Relaxed point defects in InNaS2 (R-3m)

Each is one defect in a periodic cell, named by the atoms that it adds and removes. Nearby atoms may have rearranged, and its site needn't be the most stable one. Unless it was free, the lattice is the bulk crystal's, which may come from another functional.

One S vacancy (In12Na12S23, charge +2), loosely relaxed in r2SCAN:
47
Lattice="-7.6434 2.2065 -6.6346 -1.9109 -7.7226 -6.6346 -9.5543 1.1032 6.6346" pbc="T T T"
Na -9.566 -3.153 -10.062
S -5.795 -5.493 -8.071
S -11.444 -2.263 -8.093
S -7.656 -2.27 -8.077
In -9.552 -1.099 -6.652
In -15.334 -4.417 -6.638
In -11.66 -4.3 -6.492
In -7.442 -4.293 -6.453
S -7.715 -6.587 -5.263
S -9.564 -3.386 -5.262
S -3.84 -6.616 -5.181
S -11.509 -0.023 -5.216
S -7.653 -0.019 -5.182
S -17.249 -3.338 -5.149
S -13.464 -3.286 -5.114
S -5.639 -3.252 -5.093
Na -9.678 1.034 -3.44
Na -5.602 1.018 -3.427
Na -13.372 -5.518 -3.308
Na -9.563 -5.519 -3.308
Na -5.729 -5.513 -3.322
Na -15.32 -2.23 -3.267
Na -11.477 -2.202 -3.31
Na -7.641 -2.201 -3.318
Na -3.772 -2.176 -3.299
Na -13.378 1.097 -3.309
S -11.463 -4.404 -1.479
S -13.374 -1.101 -1.469
S -9.488 -1.054 -1.488
S -1.903 -1.096 -1.475
S -5.774 -1.048 -1.462
S -15.284 2.204 -1.483
S -11.388 2.246 -1.489
S -7.641 -4.412 -1.444
In -11.449 0.01 -0.067
In -13.331 -3.297 -0.01
In -9.578 -3.345 -0.001
In -5.746 -3.313 -0.021
In -15.254 0.036 -0.012
In -3.817 0.003 -0.016
In -0.006 -0.003 0.001
In -7.646 -0.228 0.145
S -9.484 1.145 1.331
S -11.432 -2.163 1.424
S -13.319 1.113 1.422
S -7.666 -2.296 1.528
Na -9.557 -1.1 3.327

One S vacancy (In12Na12S23, charge -2), relaxed in r2SCAN:
47
Lattice="-7.6434 2.2065 -6.6346 -1.9109 -7.7226 -6.6346 -9.5543 1.1032 6.6346" pbc="T T T"
In -9.554 -5.516 -13.224
Na -9.493 -3.198 -9.924
S -5.48 -5.625 -8.189
S -7.616 -1.936 -8.194
S -11.457 -2.2 -8.147
In -7.882 -4.543 -6.968
In -11.267 -4.576 -6.725
In -15.258 -4.406 -6.631
In -3.856 -4.413 -6.622
In -9.54 -1.134 -6.608
In -5.752 -1.126 -6.626
S -13.357 -3.34 -5.244
S -5.76 -3.32 -5.232
S -11.491 -0.009 -5.18
S -7.625 -6.737 -5.076
S -3.783 -6.623 -5.084
S -17.193 -3.304 -5.106
S -9.628 -3.212 -5.075
S -7.634 0.04 -5.09
Na -9.533 -5.488 -3.354
Na -13.317 -5.543 -3.327
Na -5.75 -5.498 -3.35
Na -15.275 -2.208 -3.302
Na -11.516 -2.224 -3.314
Na -7.634 -2.226 -3.348
Na -3.846 -2.202 -3.338
Na -9.659 1.05 -3.329
Na -13.424 1.06 -3.314
Na -5.606 1.112 -3.294
S -7.634 -4.401 -1.475
S -13.37 -1.102 -1.478
S -9.593 -1.102 -1.491
S -5.761 -1.061 -1.489
S -11.518 2.164 -1.518
S -11.405 -4.417 -1.414
S -1.929 -1.105 -1.373
S -15.265 2.261 -1.414
In -9.539 -3.295 0.007
In -5.72 -3.312 -0.022
In -11.452 0.017 -0.004
In -3.842 0.037 0.033
In -7.693 0.17 -0.008
S -11.487 -2.211 1.449
S -7.66 -2.2 1.41
S -13.391 1.091 1.454
S -9.654 1.026 1.644
Na -9.557 -1.045 3.319

One S vacancy (In12Na12S23, charge +1, atomic moments summing to 0.4 μB), relaxed in r2SCAN:
47
Lattice="-7.6434 2.2065 -6.6346 -1.9109 -7.7226 -6.6346 -9.5543 1.1032 6.6346" pbc="T T T"
Na -9.563 -3.201 -10.018
S -5.788 -5.495 -8.072
S -7.655 -2.261 -8.075
S -11.449 -2.22 -8.114
In -15.296 -4.417 -6.645
In -11.487 -4.42 -6.636
In -9.562 -1.105 -6.636
In -7.65 2.207 -6.627
In -7.502 -4.324 -6.472
S -7.68 -6.581 -5.204
S -3.837 -6.62 -5.171
S -17.22 -3.325 -5.154
S -13.367 -3.325 -5.196
S -9.532 -3.344 -5.193
S -11.499 -0.012 -5.196
S -7.654 -0.006 -5.174
S -5.664 -3.268 -5.104
Na -5.639 1.048 -3.386
Na -9.649 1.054 -3.379
Na -13.378 -5.513 -3.314
Na -9.573 -5.522 -3.307
Na -5.727 -5.52 -3.308
Na -15.282 -2.212 -3.318
Na -11.481 -2.212 -3.317
Na -7.644 -2.193 -3.307
Na -3.779 -2.174 -3.307
Na -13.397 1.09 -3.315
S -11.472 -4.409 -1.465
S -7.652 -4.413 -1.456
S -13.379 -1.107 -1.464
S -9.547 -1.084 -1.495
S -5.759 -1.063 -1.47
S -1.908 -1.096 -1.459
S -15.294 2.202 -1.465
S -11.459 2.204 -1.51
In -13.351 -3.3 -0.001
In -9.568 -3.32 -0.007
In -5.735 -3.315 -0.027
In -7.669 -0.052 0.038
In -15.267 0.02 -0.004
In -11.453 0.012 -0.043
In -3.83 0.002 -0.002
S -11.45 -2.185 1.435
S -13.351 1.109 1.434
S -9.547 1.099 1.447
S -7.653 -2.218 1.454
Na -9.557 -1.111 3.325

One S vacancy (In12Na12S23, charge -1, atomic moments summing to 0.7 μB), loosely relaxed in r2SCAN:
47
Lattice="-7.6434 2.2065 -6.6346 -1.9109 -7.7226 -6.6346 -9.5543 1.1032 6.6346" pbc="T T T"
In -9.549 -5.511 -13.241
Na -9.531 -3.19 -9.958
S -5.593 -5.591 -8.166
S -11.469 -2.115 -8.167
S -7.643 -2.05 -8.164
In -8.03 -4.588 -6.975
In -11.304 -4.447 -6.735
In -15.26 -4.417 -6.638
In -3.876 -4.396 -6.629
In -13.348 -1.132 -6.646
In -9.538 -1.107 -6.613
In -5.754 -1.142 -6.637
S -13.342 -3.352 -5.229
S -5.791 -3.335 -5.245
S -11.495 0.014 -5.189
S -7.647 -6.713 -5.101
S -3.797 -6.606 -5.119
S -17.197 -3.315 -5.121
S -9.578 -3.183 -5.063
S -7.634 0.044 -5.117
Na -3.858 -2.184 -3.361
Na -9.65 1.077 -3.354
Na -13.319 -5.539 -3.336
Na -9.532 -5.469 -3.338
Na -5.747 -5.491 -3.347
Na -15.266 -2.25 -3.264
Na -11.478 -2.194 -3.306
Na -7.613 -2.211 -3.34
Na -13.404 1.07 -3.298
Na -5.62 1.09 -3.326
S -7.641 -4.395 -1.454
S -13.351 -1.098 -1.482
S -11.504 2.178 -1.527
S -11.431 -4.4 -1.434
S -1.914 -1.083 -1.413
S -9.486 -1.033 -1.434
S -5.793 -1.03 -1.441
S -15.271 2.241 -1.431
In -9.562 -3.322 0.011
In -11.447 0.033 -0.027
In -3.824 0.047 0.02
In -7.623 -0.1 0.183
S -11.471 -2.185 1.434
S -13.371 1.088 1.445
S -7.654 -2.305 1.502
S -9.522 1.042 1.515
Na -9.574 -1.071 3.337

One In vacancy (In11Na12S24, charge -3), relaxed in r2SCAN:
47
Lattice="-7.6434 2.2065 -6.6346 -1.9109 -7.7226 -6.6346 -9.5543 1.1032 6.6346" pbc="T T T"
Na -9.556 -3.369 -10.049
S -9.537 -5.508 -8.122
S -5.745 -5.512 -8.141
S -11.453 -2.221 -8.084
S -7.645 -2.222 -8.142
In -9.488 -1.005 -6.653
In -15.396 -4.418 -6.625
In -11.462 -4.412 -6.639
In -7.62 -4.4 -6.648
S -7.678 -6.61 -5.202
S -13.367 -3.324 -5.195
S -9.563 -3.343 -5.204
S -5.716 -3.303 -5.219
S -3.967 -6.548 -5.101
S -17.047 -3.225 -5.088
S -7.654 -0.165 -5.097
S -11.486 -0.014 -5.145
Na -9.482 1.142 -3.405
Na -5.78 1.129 -3.42
Na -5.758 -5.506 -3.324
Na -15.241 -2.182 -3.311
Na -11.455 -2.172 -3.323
Na -7.645 -2.236 -3.322
Na -3.861 -2.229 -3.324
Na -13.341 1.099 -3.321
Na -9.614 -5.553 -3.231
Na -13.315 -5.548 -3.227
S -2.052 -1.183 -1.553
S -7.612 -4.395 -1.497
S -11.447 -4.245 -1.549
S -15.132 2.136 -1.543
S -13.383 -1.104 -1.424
S -9.535 -1.069 -1.44
S -5.737 -1.082 -1.449
S -11.424 2.203 -1.443
In -13.314 -3.402 -0.005
In -9.614 -3.407 0.01
In -5.727 -3.306 -0.005
In -11.477 -0.01 0.005
In -7.639 -0.001 -0.002
In -3.706 0.006 -0.017
In -15.338 0.096 -0.004
S -7.648 -2.193 1.441
S -11.455 -2.188 1.502
S -13.354 1.1 1.498
S -9.56 1.095 1.481
Na -9.545 -1.046 3.414

One In vacancy (In11Na12S24, charge -2, atomic moments summing to 0.6 μB), relaxed in r2SCAN:
47
Lattice="-7.6434 2.2065 -6.6346 -1.9109 -7.7226 -6.6346 -9.5543 1.1032 6.6346" pbc="T T T"
Na -9.546 -3.36 -10.04
S -9.551 -5.517 -8.128
S -5.737 -5.499 -8.13
S -11.463 -2.229 -8.094
S -7.631 -2.216 -8.133
In -7.638 -4.408 -6.663
In -9.514 -1.019 -6.688
In -15.373 -4.402 -6.588
In -11.459 -4.411 -6.639
S -7.654 -6.61 -5.209
S -13.349 -3.323 -5.183
S -9.551 -3.325 -5.205
S -5.728 -3.307 -5.199
S -11.478 -0.008 -5.164
S -3.966 -6.546 -5.117
S -17.063 -3.234 -5.085
S -7.65 -0.16 -5.119
Na -9.509 1.13 -3.39
Na -5.768 1.133 -3.409
Na -9.584 -5.541 -3.25
Na -5.773 -5.517 -3.296
Na -15.248 -2.185 -3.323
Na -11.44 -2.168 -3.347
Na -7.661 -2.242 -3.297
Na -3.855 -2.226 -3.318
Na -13.329 1.108 -3.347
Na -13.328 -5.549 -3.235
S -2.038 -1.178 -1.557
S -7.623 -4.4 -1.478
S -11.448 -4.251 -1.526
S -5.752 -1.088 -1.459
S -15.133 2.134 -1.524
S -13.372 -1.103 -1.444
S -9.548 -1.087 -1.438
S -11.445 2.199 -1.435
In -3.727 -0.008 -0.054
In -13.333 -3.374 -0.002
In -9.587 -3.392 0.047
In -5.729 -3.308 -0.003
In -11.461 -0.003 0.02
In -7.641 0 -0.004
In -15.32 0.066 -0.005
S -11.47 -2.192 1.491
S -7.639 -2.181 1.452
S -13.362 1.088 1.487
S -9.547 1.106 1.486
Na -9.554 -1.047 3.401

One interstitial S atom (In12Na12S25, charge -2), loosely relaxed in r2SCAN:
49
Lattice="-7.6434 2.2065 -6.6346 -1.9109 -7.7226 -6.6346 -9.5543 1.1032 6.6346" pbc="T T T"
In -9.562 -5.514 -13.225
Na -9.539 -3.312 -9.958
S -9.426 -5.438 -8.265
S -5.728 -5.521 -8.099
S -11.463 -2.184 -8.083
S -7.636 -2.194 -8.093
In -15.341 -4.433 -6.711
In -11.42 -4.378 -6.736
In -5.798 -1.078 -6.686
In -7.653 -4.412 -6.633
In -13.398 -1.109 -6.605
In -9.558 -1.06 -6.504
S -7.55 -6.623 -5.177
S -17.167 -3.29 -5.235
S -13.397 -3.312 -5.222
S -5.767 -3.333 -5.196
S -9.513 -3.218 -5.171
S -3.837 -6.664 -5.075
S -11.57 -0.063 -5.052
S -7.682 0.011 -5.078
Na -9.478 -5.474 -3.313
Na -5.704 -5.526 -3.321
Na -13.434 -5.26 -3.332
Na -3.993 -2.284 -3.346
Na -15.279 -2.203 -3.334
Na -11.481 -2.234 -3.284
Na -7.636 -2.18 -3.321
Na -13.401 1.107 -3.288
Na -9.586 1.084 -3.285
Na -5.741 1.136 -3.329
S -11.467 -4.518 -1.61
S -15.358 2.26 -1.583
S -7.615 -4.397 -1.52
S -13.357 -1.083 -1.435
S -9.59 -1.087 -1.441
S -5.719 -1.102 -1.445
S -11.472 2.161 -1.432
S -1.965 -1.13 -1.201
In -13.397 -3.388 -0.08
In -9.606 -3.356 -0.096
In -7.601 0.029 -0.095
In -3.791 -0.028 0.135
In -11.48 -0.022 0.225
S -11.54 -2.646 1.313
S -13.765 1.262 1.349
S -9.066 1.399 1.299
S -7.666 -2.221 1.409
S -11.352 0.015 2.667
Na -9.302 -1.289 3.332

One interstitial In atom (In13Na12S24, charge +3), relaxed in r2SCAN:
49
Lattice="-7.6434 2.2065 -6.6346 -1.9109 -7.7226 -6.6346 -9.5543 1.1032 6.6346" pbc="T T T"
Na -9.576 -3.345 -9.954
S -5.794 -5.527 -8.106
S -7.684 -2.255 -8.104
S -11.439 -2.228 -8.125
S -9.629 -5.556 -8.024
In -15.241 -4.296 -6.653
In -7.719 -4.459 -6.629
In -3.92 -4.454 -6.642
In -19.01 -4.356 -6.595
In -11.474 -4.364 -6.635
In -9.556 -1.199 -6.631
In -5.817 -1.17 -6.641
S -11.415 0.03 -5.264
S -3.828 -6.652 -5.243
S -5.811 -3.356 -5.227
S -13.368 -3.267 -5.216
S -7.675 0.012 -5.24
S -7.699 -6.632 -5.14
S -9.593 -3.354 -5.146
S -17.158 -3.292 -5.144
Na -5.751 -5.582 -3.371
Na -11.416 -2.153 -3.374
Na -7.719 -2.187 -3.373
Na -13.303 1.117 -3.373
Na -9.516 1.129 -3.365
Na -15.338 -2.241 -3.348
Na -5.775 1.101 -3.325
Na -9.521 -5.497 -3.239
Na -4.358 -2.504 -3.218
Na -13.302 -4.925 -3.142
S -1.857 -1.07 -1.555
S -7.578 -4.369 -1.516
S -13.469 -1.157 -1.533
S -9.525 -1.096 -1.462
S -5.746 -1.066 -1.485
S -11.446 2.239 -1.469
S -11.409 -4.313 -1.347
S -15.169 2.204 -1.348
In -11.539 -0.032 -0.425
In -9.438 -3.326 -0.014
In -5.682 -3.281 -0.049
In -7.61 -0.027 0.005
In -3.909 0.049 0.005
S -7.6 -2.225 1.415
S -11.49 -2.185 1.509
S -13.349 1.059 1.501
S -9.538 1.111 1.623
In -11.453 -0.011 2.657
Na -8.988 -1.349 3.495

One interstitial In atom (In13Na12S24, charge +1), relaxed in r2SCAN:
49
Lattice="-7.6434 2.2065 -6.6346 -1.9109 -7.7226 -6.6346 -9.5543 1.1032 6.6346" pbc="T T T"
Na -9.627 -3.266 -9.983
S -11.503 -2.143 -8.15
S -9.613 -5.471 -8.136
S -5.822 -5.496 -8.091
S -7.701 -2.213 -8.069
In -3.944 -4.415 -6.667
In -15.337 -4.341 -6.651
In -11.507 -4.323 -6.689
In -1.996 -7.667 -6.644
In -7.738 -4.374 -6.628
In -9.625 -1.079 -6.641
In -5.792 -1.057 -6.442
S -7.76 -6.577 -5.202
S -3.913 -6.603 -5.184
S -17.308 -3.253 -5.206
S -13.434 -3.253 -5.229
S -9.647 -3.26 -5.175
S -5.821 -3.286 -5.156
S -11.527 0.02 -5.222
S -7.748 0.049 -5.175
Na -15.38 -2.582 -3.439
Na -13.025 1.361 -3.443
Na -9.631 -5.492 -3.332
Na -13.439 -5.41 -3.33
Na -5.784 -5.439 -3.338
Na -11.548 -2.159 -3.345
Na -7.747 -2.181 -3.325
Na -3.975 -2.165 -3.333
Na -5.83 1.137 -3.337
Na -9.584 1.15 -3.325
Na -15.308 0.071 -2.787
S -11.552 -4.379 -1.492
S -7.72 -4.385 -1.535
S -13.444 -1.063 -1.462
S -9.65 -1.05 -1.49
S -5.808 -1.04 -1.53
S -2.037 -1.024 -1.468
S -11.5 2.284 -1.477
S -15.297 2.276 -1.401
In -9.637 -3.289 -0.084
In -5.793 -3.272 -0.101
In -7.718 0.048 -0.085
In -11.549 0.072 -0.068
In -3.944 0.041 -0.003
S -7.693 -2.202 1.301
S -11.621 -2.185 1.394
S -9.639 1.2 1.407
S -13.406 1.155 1.487
In -10.024 -0.878 3.169

One interstitial In atom (In13Na12S24, charge +2, atomic moments summing to 0.7 μB), relaxed in r2SCAN:
49
Lattice="-7.6434 2.2065 -6.6346 -1.9109 -7.7226 -6.6346 -9.5543 1.1032 6.6346" pbc="T T T"
Na -9.637 -3.314 -9.995
S -11.497 -2.13 -8.167
S -9.647 -5.471 -8.093
S -5.846 -5.509 -8.103
S -7.696 -2.158 -8.142
In -1.994 -7.667 -6.667
In -3.963 -4.432 -6.661
In -15.336 -4.347 -6.667
In -11.51 -4.283 -6.687
In -9.628 -1.071 -6.671
In -7.745 -4.377 -6.648
In -5.794 -1.051 -6.457
S -11.529 0.048 -5.254
S -7.769 -6.562 -5.195
S -3.938 -6.616 -5.224
S -17.308 -3.291 -5.237
S -5.837 -3.291 -5.182
S -13.42 -3.245 -5.226
S -9.638 -3.25 -5.204
S -7.759 0.048 -5.21
Na -15.41 -2.62 -3.465
Na -12.995 1.421 -3.433
Na -9.629 -5.45 -3.332
Na -13.452 -5.391 -3.333
Na -5.783 -5.428 -3.335
Na -7.759 -2.166 -3.319
Na -11.539 -2.147 -3.346
Na -4.001 -2.148 -3.343
Na -9.58 1.14 -3.328
Na -5.863 1.12 -3.341
Na -15.202 0.006 -2.787
S -1.958 -1.054 -1.568
S -7.713 -4.382 -1.517
S -11.559 -4.35 -1.462
S -9.653 -1.041 -1.46
S -5.815 -1.039 -1.509
S -15.337 2.253 -1.479
S -13.4 -1.104 -1.4
S -11.469 2.282 -1.437
In -9.632 -3.29 -0.07
In -5.79 -3.273 -0.096
In -7.727 0.045 -0.049
In -11.544 0.073 -0.029
In -3.982 0.057 -0.009
S -7.725 -2.191 1.332
S -11.543 -2.155 1.502
S -9.653 1.106 1.523
S -13.428 1.176 1.472
In -10.013 -0.89 3.193

S in place of one Na atom (In12Na11S25, charge +1), loosely relaxed in r2SCAN:
48
Lattice="-7.6434 2.2065 -6.6346 -1.9109 -7.7226 -6.6346 -9.5543 1.1032 6.6346" pbc="T T T"
Na -9.572 -3.312 -9.938
S -9.562 -5.532 -8.139
S -5.739 -5.497 -8.148
S -11.522 -2.229 -8.069
S -7.586 -2.181 -8.109
In -7.666 -4.492 -6.668
In -9.519 -1.145 -6.657
In -1.991 -7.637 -6.628
In -11.432 -4.44 -6.609
In -3.875 -4.437 -6.58
In -5.737 -1.33 -6.458
In -13.18 -1.005 -6.482
In -15.231 -4.458 -6.414
S -7.572 -6.762 -5.346
S -7.558 0.021 -5.278
S -17.204 -3.32 -5.197
S -13.37 -3.252 -5.152
S -9.521 -3.316 -5.222
S -3.842 -6.656 -5.13
S -5.781 -3.438 -5.088
S -11.349 0.008 -5.109
Na -5.831 -5.61 -3.315
Na -13.296 -5.526 -3.3
Na -11.406 -2.259 -3.304
Na -3.836 -2.259 -3.28
Na -15.284 -2.202 -3.303
Na -7.702 -2.182 -3.345
Na -13.355 1.121 -3.336
Na -9.552 1.133 -3.28
Na -5.741 1.096 -3.296
S -9.105 -5.687 -2.753
S -7.939 -4.477 -1.565
S -15.27 2.555 -1.639
S -5.762 -1.232 -1.514
S -9.586 -1.074 -1.475
S -1.908 -1.123 -1.473
S -11.612 -4.306 -1.382
S -13.434 -1.019 -1.39
S -11.546 2.28 -1.395
In -3.797 -0.009 -0.085
In -9.681 -3.256 0.034
In -11.46 0.014 0.023
In -7.652 -0.026 -0.037
S -7.636 -2.284 1.383
S -9.572 1.08 1.435
S -11.499 -2.188 1.521
S -13.423 1.071 1.51
Na -9.555 -1.095 3.288

S in place of one Na atom (In12Na11S25, charge +3), loosely relaxed in r2SCAN:
48
Lattice="-7.6434 2.2065 -6.6346 -1.9109 -7.7226 -6.6346 -9.5543 1.1032 6.6346" pbc="T T T"
Na -9.571 -3.32 -9.968
S -11.431 -2.154 -8.125
S -7.607 -2.217 -8.125
S -9.562 -5.552 -7.909
S -5.841 -5.569 -7.937
In -9.523 -1.074 -6.7
In -3.852 -4.469 -6.583
In -15.176 -4.303 -6.623
In -7.694 -4.323 -6.593
In -11.415 -4.243 -6.609
In -5.767 -1.336 -6.504
S -17.2 -3.338 -5.262
S -7.561 0.069 -5.347
S -9.533 -3.183 -5.175
S -11.443 0.066 -5.226
S -3.878 -6.657 -5.141
S -5.761 -3.398 -5.073
S -13.332 -3.282 -5.128
S -7.923 -6.544 -4.737
S -9.54 -6.014 -3.522
Na -15.343 -2.254 -3.367
Na -13.434 -5.441 -3.289
Na -11.435 -2.241 -3.323
Na -7.661 -2.219 -3.284
Na -3.816 -2.182 -3.339
Na -13.285 0.947 -3.333
Na -9.525 1.11 -3.324
Na -5.755 1.13 -3.33
Na -5.687 -5.535 -3.215
S -1.798 -1.093 -1.588
S -13.529 -1.154 -1.516
S -11.525 -4.356 -1.437
S -7.579 -4.371 -1.435
S -9.599 -1.04 -1.435
S -5.701 -1.036 -1.441
S -11.351 2.18 -1.319
In -11.68 -0.12 -0.183
In -3.625 -0.123 -0.167
In -7.646 -0.1 -0.058
In -11.515 -6.511 -0.029
In -9.556 -3.312 -0.043
In -5.71 -3.282 -0.01
S -13.438 1.131 1.312
S -7.653 -2.182 1.435
S -11.492 -2.142 1.419
S -9.256 1.227 1.907
Na -9.582 -1.263 3.268
S -7.589 0.285 4.651

S in place of one Na atom (In12Na11S25, charge -1), loosely relaxed in r2SCAN:
48
Lattice="-7.6434 2.2065 -6.6346 -1.9109 -7.7226 -6.6346 -9.5543 1.1032 6.6346" pbc="T T T"
In -9.621 -5.426 -13.037
Na -9.59 -3.234 -9.932
S -9.543 -5.483 -8.209
S -5.658 -5.468 -8.185
S -11.472 -2.18 -8.123
S -7.588 -2.134 -8.104
In -11.451 -4.395 -6.712
In -7.636 -4.411 -6.737
In -9.55 -1.102 -6.609
In -5.724 -1.169 -6.508
In -15.198 -4.31 -6.447
S -7.585 -6.608 -5.375
S -9.537 -3.307 -5.268
S -5.737 -3.347 -5.168
S -11.489 0.005 -5.183
S -3.895 -6.595 -5.098
S -13.307 -3.28 -5.107
S -7.669 -0.03 -5.065
S -17.197 -3.199 -4.988
Na -13.369 1.156 -3.412
Na -13.138 -5.543 -3.294
Na -5.944 -5.532 -3.318
Na -11.387 -2.283 -3.304
Na -7.697 -2.307 -3.31
Na -3.813 -2.195 -3.304
Na -15.242 -2.124 -3.307
Na -9.602 1.113 -3.294
Na -5.704 1.122 -3.317
S -9.557 -1.114 -1.516
S -5.737 -1.108 -1.545
S -13.381 -1.028 -1.463
S -11.537 2.277 -1.499
S -7.61 -4.395 -1.368
S -1.864 -1.084 -1.405
S -11.476 -4.385 -1.339
S -15.28 2.333 -1.004
In -11.476 0.046 -0.062
In -7.647 0.024 -0.069
In -3.826 0.012 -0.089
In -13.365 -3.288 -0.009
In -9.55 -3.3 0.024
In -5.741 -3.274 -0.013
S -9.608 1.134 1.27
S -7.656 -2.165 1.425
S -11.492 -2.153 1.463
S -13.349 1.103 1.538
Na -9.64 -1.123 3.229
S -7.756 0.705 3.723

S in place of one Na atom (In12Na11S25, charge -3), relaxed in r2SCAN:
48
Lattice="-7.6434 2.2065 -6.6346 -1.9109 -7.7226 -6.6346 -9.5543 1.1032 6.6346" pbc="T T T"
In -9.558 -5.52 -13.161
Na -9.567 -3.283 -9.96
S -9.56 -5.52 -8.195
S -5.689 -5.459 -8.191
S -11.519 -2.228 -8.2
S -7.577 -2.193 -8.184
In -11.469 -4.41 -6.694
In -7.635 -4.409 -6.749
In -9.565 -1.112 -6.714
In -15.278 -4.418 -6.582
In -3.801 -4.412 -6.562
In -13.365 -1.098 -6.579
In -5.716 -1.1 -6.554
S -7.563 -6.649 -5.352
S -9.551 -3.228 -5.355
S -5.739 -3.323 -5.172
S -11.515 -0.025 -5.17
S -3.861 -6.674 -5.084
S -13.33 -3.369 -5.11
S -17.184 -3.309 -5.081
S -7.706 -0.015 -5.089
Na -13.118 -5.519 -3.32
S -9.566 -5.535 -3.33
Na -5.979 -5.514 -3.324
Na -11.34 -2.418 -3.322
Na -7.761 -2.433 -3.328
Na -15.215 -2.164 -3.324
Na -3.818 -2.205 -3.32
Na -9.618 1.064 -3.317
Na -5.713 1.075 -3.318
Na -13.502 1.32 -3.32
S -5.773 -1.141 -1.566
S -9.518 -1.174 -1.538
S -13.32 -1.08 -1.469
S -1.895 -1.096 -1.467
S -11.508 2.268 -1.534
S -11.542 -4.385 -1.292
S -7.566 -4.365 -1.287
S -15.287 2.116 -1.279
In -11.469 -0.008 -0.067
In -7.636 -0.005 -0.057
In -3.833 -0.002 -0.078
In -9.561 -3.306 0.05
S -9.631 1.053 1.276
S -7.671 -2.142 1.526
S -11.421 -2.172 1.562
S -13.316 1.124 1.558
Na -9.423 -0.871 3.319

S in place of one Na atom (In12Na11S25, charge +2, atomic moments summing to 0.7 μB), loosely relaxed in r2SCAN:
48
Lattice="-7.6434 2.2065 -6.6346 -1.9109 -7.7226 -6.6346 -9.5543 1.1032 6.6346" pbc="T T T"
Na -9.559 -3.307 -9.922
S -9.559 -5.525 -8.103
S -5.751 -5.511 -8.078
S -11.525 -2.202 -8.053
S -7.587 -2.181 -8.105
In -9.508 -1.125 -6.659
In -2.025 -7.648 -6.61
In -7.685 -4.462 -6.62
In -11.434 -4.43 -6.597
In -3.878 -4.419 -6.583
In -15.196 -4.473 -6.463
In -5.739 -1.344 -6.458
In -13.164 -0.995 -6.455
S -17.187 -3.332 -5.292
S -7.543 0.044 -5.285
S -7.626 -6.708 -5.213
S -13.382 -3.256 -5.161
S -9.546 -3.285 -5.205
S -3.837 -6.626 -5.123
S -5.784 -3.425 -5.067
S -11.341 0.031 -5.095
Na -7.692 -2.147 -3.352
Na -5.709 -5.599 -3.308
Na -13.334 -5.532 -3.305
Na -15.291 -2.217 -3.3
Na -11.417 -2.244 -3.304
Na -3.85 -2.234 -3.263
Na -13.313 1.053 -3.349
Na -9.516 1.125 -3.271
Na -5.738 1.104 -3.283
S -9.236 -5.676 -2.814
S -15.237 2.525 -1.773
S -7.916 -4.565 -1.749
S -9.572 -1.115 -1.461
S -1.893 -1.104 -1.466
S -11.565 -4.351 -1.415
S -5.747 -1.173 -1.442
S -13.434 -1.044 -1.402
S -11.516 2.249 -1.411
In -9.692 -3.249 0.044
In -11.47 0.002 0.02
In -7.665 -0.015 0.006
In -3.8 -0.001 -0.022
S -7.648 -2.315 1.366
S -9.592 1.073 1.44
S -11.526 -2.205 1.511
S -13.44 1.078 1.483
Na -9.585 -1.115 3.271

S in place of one Na atom (In12Na11S25, charge -4, atomic moments summing to 0.6 μB), relaxed in r2SCAN:
48
Lattice="-7.6434 2.2065 -6.6346 -1.9109 -7.7226 -6.6346 -9.5543 1.1032 6.6346" pbc="T T T"
In -9.553 -5.523 -13.167
Na -9.57 -3.278 -9.956
S -9.575 -5.531 -8.215
S -5.69 -5.475 -8.209
S -11.533 -2.218 -8.204
S -7.588 -2.189 -8.202
In -11.458 -4.403 -6.695
In -7.639 -4.411 -6.743
In -9.555 -1.109 -6.713
In -15.288 -4.429 -6.58
In -3.815 -4.418 -6.56
In -13.372 -1.094 -6.576
In -5.723 -1.099 -6.556
S -7.555 -6.663 -5.341
S -9.551 -3.214 -5.337
S -5.735 -3.313 -5.151
S -11.516 -0.021 -5.161
S -3.856 -6.661 -5.07
S -13.328 -3.364 -5.103
S -17.17 -3.295 -5.064
S -7.695 -0.021 -5.067
Na -13.11 -5.524 -3.32
S -9.564 -5.533 -3.328
Na -5.983 -5.515 -3.327
Na -11.346 -2.416 -3.322
Na -7.759 -2.436 -3.321
Na -15.215 -2.165 -3.321
Na -3.818 -2.207 -3.32
Na -9.622 1.064 -3.32
Na -5.71 1.073 -3.322
Na -13.496 1.316 -3.318
S -9.532 -1.173 -1.556
S -5.761 -1.15 -1.576
S -13.321 -1.085 -1.48
S -1.904 -1.101 -1.486
S -11.51 2.265 -1.543
S -11.55 -4.374 -1.3
S -7.563 -4.373 -1.286
S -15.287 2.105 -1.299
In -11.468 -0.007 -0.071
In -7.633 -0.009 -0.061
In -3.823 0.006 -0.081
In -9.56 -3.301 0.051
S -9.633 1.054 1.275
S -7.661 -2.139 1.546
S -11.429 -2.16 1.568
S -13.301 1.113 1.568
Na -9.427 -0.869 3.318

S in place of one In atom (In11Na12S25, charge +1), relaxed in r2SCAN:
48
Lattice="-7.6434 2.2065 -6.6346 -1.9109 -7.7226 -6.6346 -9.5543 1.1032 6.6346" pbc="T T T"
Na -9.556 -3.318 -9.943
S -9.55 -5.517 -8.085
S -5.718 -5.514 -8.08
S -11.45 -2.191 -8.106
S -7.63 -2.198 -8.08
In -15.297 -4.416 -6.625
In -11.47 -4.415 -6.635
In -7.655 -4.424 -6.623
In -3.826 -4.412 -6.635
In -9.547 -1.099 -6.642
In -5.732 -1.107 -6.635
S -3.697 -6.697 -5.25
S -7.63 -6.637 -5.164
S -17.336 -3.394 -5.223
S -13.396 -3.311 -5.161
S -9.56 -3.294 -5.166
S -5.755 -3.324 -5.16
S -11.451 0.003 -5.204
S -7.643 0.139 -5.246
Na -13.372 -5.518 -3.333
Na -9.551 -5.514 -3.33
Na -5.755 -5.506 -3.3
Na -15.279 -2.206 -3.305
Na -11.464 -2.181 -3.337
Na -7.647 -2.233 -3.299
Na -3.838 -2.22 -3.335
Na -13.354 1.09 -3.34
Na -9.558 1.096 -3.307
Na -5.739 1.1 -3.308
S -13.36 -1.094 -1.479
S -9.552 -1.129 -1.471
S -5.709 -1.104 -1.477
S -11.483 2.22 -1.476
S -11.468 -4.572 -1.386
S -7.656 -4.423 -1.433
S -1.76 -1.017 -1.41
S -15.417 2.281 -1.389
In -9.559 -3.323 0.012
In -5.733 -3.311 -0.003
In -11.456 0.004 -0.016
In -7.641 -0.008 -0.002
In -3.815 -0.002 -0.007
S -0.004 -0.007 -0.009
S -11.481 -2.222 1.445
S -13.392 1.093 1.445
S -9.56 1.093 1.449
S -7.654 -2.227 1.471
Na -9.55 -1.108 3.305
